Relaxed surfaces of HfMgAs2 (Pnnm)

Miller indices refer to the conventional cell with roughly a = 6.5 Å, b = 6.6 Å, c = 3.8 Å. A slab's termination, or an adsorbate's site, needn't be the most stable one. Unless it was free, the lattice is the bulk crystal's, which may come from another functional.

A (010) slab (8 As, 4 Hf and 4 Mg atoms), relaxed in r2SCAN:
16
Lattice="3.8177 0 0 0 6.4365 0 0 0 27.3299" pbc="T T F"
As 0 1.735 7.557
Mg 1.909 0.068 8.649
Hf 1.909 3.058 8.773
As 0 4.852 9.663
As 1.909 1.573 10.937
Mg 0 3.216 11.985
Hf 0 6.399 11.969
As 1.909 4.845 13.089
As 0 1.627 14.241
Mg 1.909 6.434 15.345
Hf 1.909 3.181 15.361
As 0 4.791 16.393
As 1.909 1.634 17.667
Hf 0 6.276 18.557
Mg 0 3.286 18.681
As 1.909 4.953 19.773

A (031) slab (24 As, 12 Hf and 12 Mg atoms), relaxed in r2SCAN:
48
Lattice="6.4365 0 0 0 13.277 0 0 0 24.6705" pbc="T T F"
As 1.86 1.375 7.278
As 4.837 5.363 7.26
As 1.358 8.013 7.278
As 4.818 12.002 7.26
Mg 0.052 3.307 7.842
Mg 3.166 9.945 7.842
Hf 3.263 3.418 8.021
Hf 6.392 10.056 8.021
Mg 0.094 0.098 9.08
Hf 6.338 6.603 9.073
Mg 3.124 6.737 9.08
Hf 3.317 13.242 9.073
As 4.849 2.163 9.584
As 1.582 4.569 9.581
As 4.806 8.801 9.584
As 1.636 11.207 9.581
As 1.554 1.202 11.263
As 4.875 5.607 11.251
As 1.665 7.841 11.263
As 4.78 12.245 11.251
Hf 0.023 3.415 11.592
Mg 3.24 3.374 11.553
Mg 6.414 10.013 11.553
Hf 3.195 10.053 11.592
Mg 3.196 0.127 13.117
Hf 6.414 0.087 13.079
Hf 3.241 6.725 13.079
Mg 0.022 6.766 13.117
As 4.883 2.299 13.408
As 1.657 4.533 13.419
As 4.772 8.938 13.408
As 1.561 11.172 13.419
As 1.587 1.339 15.086
As 4.8 5.571 15.089
As 1.631 7.977 15.086
As 4.854 12.21 15.089
Mg 6.342 3.403 15.591
Hf 3.12 3.537 15.597
Mg 3.313 10.042 15.591
Hf 0.099 10.175 15.597
Hf 3.173 0.084 16.649
Hf 0.045 6.722 16.649
Mg 6.384 0.195 16.829
Mg 3.27 6.833 16.829
As 4.577 2.127 17.392
As 1.618 4.777 17.41
As 5.078 8.765 17.392
As 1.6 11.415 17.41

A (201) slab (20 As, 10 Hf and 10 Mg atoms), relaxed in r2SCAN:
40
Lattice="6.7162 0 0 0 9.9864 0 0 0 26.132" pbc="T T F"
As 2.541 1.777 7.384
As 4.448 6.984 7.403
Mg 3.516 4.501 7.643
Hf 3.18 9.282 7.836
Mg 0.272 1.062 8.742
As 5.67 3.386 8.704
As 1.043 8.253 8.781
Hf 6.389 5.926 8.906
Hf 3.408 2.322 9.858
As 4.547 9.816 9.944
As 2.143 4.779 9.953
Mg 3.334 7.207 9.979
Mg 6.672 3.773 11.21
As 1.136 1.266 11.282
As 5.541 6.319 11.284
Hf 0.008 8.84 11.272
Mg 3.375 0.223 12.394
As 4.449 2.758 12.395
Hf 3.246 5.172 12.431
As 2.223 7.69 12.474
Hf 6.604 1.741 13.702
As 1.091 4.154 13.737
Mg 0.017 6.69 13.738
As 5.581 9.209 13.658
As 2.183 0.594 14.848
Mg 3.314 3.14 14.922
As 4.494 5.646 14.85
Hf 3.366 8.058 14.86
As 5.501 2.134 16.179
As 1.189 7.083 16.188
Mg 6.692 9.692 16.153
Hf 0.05 4.59 16.274
Hf 3.031 0.986 17.226
As 2.312 3.527 17.428
Mg 3.63 5.851 17.39
As 4.401 8.646 17.351
Hf 6.538 7.617 18.296
Mg 0.158 2.411 18.489
As 5.899 5.135 18.748
As 1.09 9.915 18.729

A (011) slab (16 As, 8 Hf and 8 Mg atoms), relaxed in r2SCAN:
32
Lattice="6.4365 0 0 0 7.7254 0 0 0 27.1611" pbc="T T F"
As 4.852 0.053 7.562
As 4.802 3.916 7.562
Hf 3.453 1.962 8.681
Mg 6.43 1.976 8.722
Mg 3.225 5.839 8.722
Hf 6.201 5.825 8.681
As 1.661 0.065 9.615
As 1.558 3.928 9.615
As 4.795 2 10.914
As 4.859 5.863 10.914
Mg 0.014 0.079 11.895
Hf 3.198 0.066 11.933
Hf 0.02 3.929 11.933
Mg 3.204 3.942 11.895
As 1.574 2.017 13.017
As 1.644 5.88 13.017
As 4.792 0.138 14.144
As 4.863 4.001 14.144
Hf 6.417 2.089 15.228
Hf 3.238 5.952 15.228
Mg 3.233 2.076 15.266
Mg 6.422 5.938 15.266
As 1.577 0.155 16.247
As 1.641 4.018 16.247
As 4.879 2.09 17.546
As 4.776 5.952 17.546
Mg 3.211 0.179 18.439
Mg 0.007 4.042 18.439
Hf 0.235 0.193 18.48
Hf 2.983 4.056 18.48
As 1.634 2.102 19.599
As 1.584 5.964 19.599
